Crystal record: La2AgAl7 (P4mm)

The starting structure is a guess, made by putting other elements into another crystal's structure, and relaxing or resizing it with learned potentials.

Our DFT code relaxed the cell in r2SCAN, with our DFT code's soft PAW datasets, plane waves to 500 eV, Gaussian smearing of 0.1 eV. A copy was also relaxed with the hybrid HSE06 (our DFT code) and PBEsol (our DFT code).

Computing times, on virtual CPUs of a shared AMD EPYC server
Method | k-points | One run
r2SCAN (our DFT code) | 7×7×3 | 34 s on 1 CPU
PBEsol (our DFT code) | 7×7×3 | 26 s on 1 CPU
r2SCAN+rVV10 (VASP) | 7×7×3 | not given
HISS (our DFT code) | 7×7×3 | 75 s on 4 CPUs
HSE06 (our DFT code) | 7×7×3 | 61 s on 4 CPUs
One run is the wall time to compute the 10-atom cell from scratch, at fixed geometry with those k-points, plus any analysis of its bands, orbitals and charges, which differs between methods.

The resistivity is only the part that phonons cause in a perfect, ordered crystal, by the Boltzmann equation with harmonic phonons and no thermal expansion. In tests, half of 74 compounds measured 1.1 to 2 times r2SCAN's value, or 1.2 to 2.1 times PBEsol's, in part from their defects. A quarter measured more, carbides often several times as much, and a few about a third less than was computed. The mean over directions is the inverse of the mean conductivity, and is near a polycrystal's value. HSE06 tends to make a metal's bands too wide and its moments too large, so a GGA is often nearer to measurement.

data_La2AgAl7
_symmetry_space_group_name_H-M 'P4mm'
_symmetry_Int_Tables_number 99
_cell_length_a 4.359
_cell_length_b 4.359
_cell_length_c 11.126
_cell_angle_alpha 90
_cell_angle_beta 90
_cell_angle_gamma 90
loop_
_atom_site_label
_atom_site_fract_x
_atom_site_fract_y
_atom_site_fract_z
Al1 0 0 0.3939
Al2 0.5 0.5 0.1191
Al3 0.5 0.5 0.8894
Al4 0 0.5 0.254
Al5 0 0.5 0.751
Ag1 0 0 0.6224
La1 0 0 0.0033
La2 0.5 0.5 0.4943

At 0 K, r2SCAN finds no imaginary vibration in a supercell of 180 atoms.

Property | r2SCAN | HSE06 | PBEsol
Formation energy (eV/atom) | −0.437 | −0.462 | −0.399
Volume per atom (Å³) | 21.14 | 21.11 | 20.67
Resistivity from phonons at 300 K (mean over directions), in μΩ cm | 43.9 | n/a | 38.9
Bulk modulus (GPa) | n/a | 77 | 79

It has no band gap in r2SCAN. It has none in HISS or HSE06 either.